Relaxed point defects in BaZn7O8 (P3m1)

Each is one defect in a periodic cell, named by the atoms that it adds and removes. Nearby atoms may have rearranged, and its site needn't be the most stable one. Unless it was free, the lattice is the bulk crystal's, which may come from another functional.

Zn in place of one O atom (Ba6O47Zn43, charge +2), loosely relaxed in r2SCAN:
96
Lattice="0 0 10.8404 10.0078 5.778 0 0 11.556 0" pbc="T T T"
Ba 6.797 11.481 0.021
Ba 3.389 5.766 0.059
Ba 0.032 11.511 0.059
O 5.025 2.934 1.887
O 6.676 5.773 1.899
O 1.675 8.668 1.898
O 5.002 8.665 1.904
O 8.346 8.712 1.894
O 3.308 11.516 1.894
O 9.97 11.529 1.893
O 8.34 14.447 1.903
O 1.681 2.882 1.962
Zn 4.97 12.54 2.427
Zn 6.706 3.872 2.546
Zn 3.336 9.59 2.55
Zn 3.35 3.816 2.634
O 3.319 5.778 2.613
O 10 5.792 2.615
Zn 1.548 6.778 2.628
Zn 8.249 6.825 2.634
Zn 10 9.635 2.579
O 6.639 11.575 2.568
Zn 1.705 12.527 2.637
Zn 5.097 6.785 2.669
Zn 0.008 9.527 2.67
Zn 6.666 9.526 2.676
Zn 8.426 12.576 2.679
Zn 3.867 13.172 4.409
O 1.274 6.869 4.527
O 8.035 7.016 4.533
O 3.422 3.472 4.644
O 0.011 3.845 4.63
O 6.786 3.961 4.608
O 5.225 6.871 4.585
O 6.635 9.428 4.608
O 3.299 9.478 4.613
O 2.037 12.64 4.648
O 8.49 12.646 4.613
O 10.002 15.148 4.585
Zn 6.691 5.895 5.325
Zn 1.575 8.591 5.324
Zn 5.031 8.628 5.326
Zn 8.306 8.761 5.32
Zn 9.91 11.539 5.32
Zn 8.385 14.437 5.327
Zn 1.573 2.944 5.389
Ba 3.219 5.83 5.44
Ba 9.909 5.836 5.448
Ba 6.444 11.682 5.385
Zn 5.279 3.271 5.525
Zn 3.136 11.126 5.533
O 1.668 2.887 7.339
O 0.029 5.722 7.314
O 6.71 5.75 7.315
O 1.712 8.648 7.314
O 4.992 8.656 7.314
O 8.403 8.669 7.313
O 8.342 14.461 7.315
O 3.367 11.488 7.396
O 5.08 14.45 7.389
O 6.697 11.542 7.901
O 3.359 5.759 7.959
Zn 6.697 9.527 8.024
O 0.026 11.543 7.963
Zn 8.441 12.55 8.024
Zn 0.009 3.846 8.076
Zn 3.339 3.767 8.097
Zn 1.589 6.755 8.097
Zn 5.104 6.766 8.08
Zn 8.288 6.802 8.097
Zn 0.029 9.529 8.08
Zn 3.359 9.529 8.101
Zn 1.74 12.558 8.104
Zn 6.769 15.438 8.099
Zn 4.973 12.537 8.157
O 6.709 9.281 9.931
O 8.658 12.661 9.932
O 3.366 3.519 9.996
O 1.452 6.864 10.001
O 5.308 6.875 9.982
O 8.127 6.869 10.002
O 0.037 9.298 9.98
O 1.964 12.656 10.005
O 0.036 3.833 10.105
O 3.371 9.591 10.101
O 4.809 12.629 10.062
O 6.724 15.399 10.1
Zn 0.036 5.774 10.719
Zn 6.71 5.782 10.729
Zn 1.685 8.634 10.729
Zn 5.068 8.642 10.726
Zn 8.363 8.64 10.719
Zn 3.356 11.519 10.704
Zn 5.048 14.443 10.697
Zn 8.394 14.403 10.725
Zn 1.707 2.866 10.75

Zn in place of one O atom (Ba6O47Zn43, charge +4), loosely relaxed in r2SCAN:
96
Lattice="0 0 10.8404 10.0078 5.778 0 0 11.556 0" pbc="T T T"
Ba 0 0.003 0.876
O 6.557 5.707 1.845
O 0.001 5.932 1.786
O 3.45 11.487 1.845
O 4.969 2.904 1.861
O 1.775 8.628 1.863
O 5.038 8.681 1.86
O 8.234 14.405 1.864
O 1.556 2.844 2.011
O 8.444 8.627 2.002
Zn 10.002 9.921 2.405
O 3.303 5.757 2.488
Zn 4.908 6.795 2.485
O 6.706 11.535 2.486
Zn 5.102 12.573 2.481
Zn 3.354 3.826 2.636
Zn 6.628 3.843 2.586
Zn 0 8.843 2.604
Zn 3.38 9.623 2.585
Zn 6.653 9.603 2.635
Zn 1.636 6.745 2.652
Zn 8.372 12.521 2.651
Zn 7.382 7.098 2.885
Zn 2.633 12.877 2.897
Zn 0.011 2.023 3.573
O 5.614 6.916 4.332
O 4.393 12.697 4.328
O 0 9.315 4.407
O 1.562 1.156 4.465
O 8.456 6.935 4.45
O 3.229 3.582 4.56
O 0.002 3.796 4.587
O 1.427 6.841 4.565
O 6.78 9.358 4.559
O 3.356 9.58 4.624
O 8.581 12.615 4.565
O 6.654 15.358 4.624
Zn 4.905 2.874 5.242
Zn 5.105 8.651 5.241
Zn 6.778 5.693 5.313
Zn 0.002 5.757 5.318
Zn 1.64 8.625 5.293
Zn 3.233 11.471 5.315
Zn 8.37 14.399 5.294
Ba 3.522 5.883 5.377
Ba 6.484 11.659 5.373
Zn 1.699 2.929 5.515
Zn 8.314 8.705 5.507
Ba 10.005 17.075 5.817
O 4.997 8.643 7.227
O 5.008 14.425 7.227
O 6.768 5.765 7.271
O 1.617 8.734 7.287
O 3.239 11.542 7.272
O 10.006 11.489 7.295
O 8.39 14.511 7.288
O 1.623 2.83 7.435
O 8.384 8.605 7.428
O 3.355 5.762 7.888
Zn 3.329 9.598 7.948
O 6.65 11.539 7.885
Zn 6.677 15.376 7.948
Zn 1.593 6.798 7.956
Zn 5.135 6.773 8.033
Zn 6.667 9.524 8.05
Zn 4.871 12.552 8.031
Zn 8.412 12.576 7.957
Zn 3.34 3.748 8.059
Zn 10.006 9.633 8.092
O 0 11.517 8.184
Zn 8.32 6.744 8.304
Zn 1.687 12.522 8.304
Zn -0.001 9.527 8.353
O 5.344 6.872 9.933
O 1.392 7.02 9.855
O 4.661 12.655 9.93
O 8.606 12.79 9.86
O 3.252 3.498 9.975
O 6.612 3.827 9.989
O 6.759 9.269 9.965
O 3.4 9.606 9.99
O 0.002 3.917 10.139
O 8.292 6.76 10.238
O 1.718 12.539 10.238
O 0 9.564 10.283
Zn 4.955 2.88 10.649
Zn -0.001 5.901 10.57
Zn 5.057 8.656 10.649
Zn 1.615 2.841 10.734
Zn 6.714 5.727 10.661
Ba 3.301 5.803 10.733
Zn 8.397 8.618 10.73
Zn 1.712 8.74 10.659
Zn 3.296 11.506 10.662
Ba 6.699 11.57 10.732
Zn 8.297 14.515 10.66

Zn in place of one O atom (Ba6O47Zn43, charge +3, atomic moments summing to 0.7 μB), loosely relaxed in r2SCAN:
96
Lattice="0 0 10.8404 10.0078 5.778 0 0 11.556 0" pbc="T T T"
Ba 3.394 5.768 0.047
Ba 6.917 11.41 -0.001
Ba 0.032 11.501 0.049
O 4.996 2.937 1.918
O 6.65 5.766 1.901
O 1.671 8.693 1.901
O 4.999 8.682 1.909
O 8.325 8.73 1.888
O 3.289 11.543 1.927
O 9.948 11.539 1.888
O 8.326 14.442 1.908
O 1.674 2.885 1.982
Zn 4.985 12.533 2.177
Zn 1.647 0.977 2.613
Zn 3.32 3.858 2.608
Zn 6.704 3.876 2.559
O 3.298 5.795 2.611
O 9.969 5.803 2.614
Zn 1.522 6.801 2.618
Zn 8.212 6.841 2.621
Zn 3.332 9.593 2.565
Zn 9.98 9.647 2.579
O 6.605 11.596 2.554
Zn 5.085 6.799 2.668
Zn 6.654 9.528 2.707
Zn 8.421 12.586 2.706
Zn 10 15.309 2.667
Zn 3.813 13.193 4.17
O 1.247 6.878 4.519
O 8.01 7.038 4.521
O 0.054 3.82 4.632
O 6.763 3.929 4.619
O 5.212 6.888 4.585
O 3.314 9.516 4.624
O 6.65 9.498 4.647
O 8.443 12.599 4.648
O 9.986 15.148 4.582
O 3.492 3.435 4.656
O 2.093 12.591 4.663
Zn 6.681 5.904 5.317
Zn 1.566 8.595 5.317
Zn 5.051 8.642 5.336
Zn 8.316 8.777 5.325
Zn 9.904 11.522 5.326
Ba 6.297 11.769 5.347
Zn 8.385 14.412 5.333
Zn 1.598 2.925 5.428
Ba 3.193 5.841 5.426
Ba 9.886 5.856 5.435
Zn 5.268 3.368 5.618
Zn 3.05 11.088 5.627
O 0.043 5.712 7.314
O 6.714 5.743 7.302
O 1.72 8.648 7.302
O 4.99 8.648 7.315
O 8.419 8.662 7.312
O 8.349 14.463 7.313
O 1.691 2.873 7.363
O 3.39 11.498 7.439
O 5.085 14.424 7.431
O 6.694 11.542 7.849
O 3.368 5.749 7.951
Zn 6.7 9.525 7.994
O 0.039 11.541 7.957
Zn 8.443 12.545 7.996
Zn 0.019 3.84 8.08
Zn 3.344 3.769 8.128
Zn 1.596 6.751 8.093
Zn 5.11 6.76 8.079
Zn 8.294 6.799 8.093
Zn 0.037 9.525 8.08
Zn 3.364 9.503 8.115
Zn 1.739 12.552 8.14
Zn 6.798 15.447 8.11
Zn 4.992 12.526 8.233
O 6.719 9.25 9.895
O 8.689 12.667 9.898
O 3.388 3.5 10.024
O 8.13 6.848 9.996
O 1.472 6.87 9.996
O 5.311 6.865 9.981
O 0.048 9.299 9.98
O 1.993 12.649 10.036
O 0.043 3.828 10.113
O 3.385 9.581 10.112
O 6.742 15.393 10.108
O 4.878 12.592 10.162
Zn 0.059 5.781 10.706
Zn 6.711 5.777 10.729
Zn 1.691 8.635 10.73
Zn 5.09 8.634 10.724
Zn 8.367 8.616 10.706
Zn 3.374 11.488 10.691
Zn 5.085 14.449 10.684
Zn 8.413 14.388 10.723
Zn 1.711 2.866 10.755
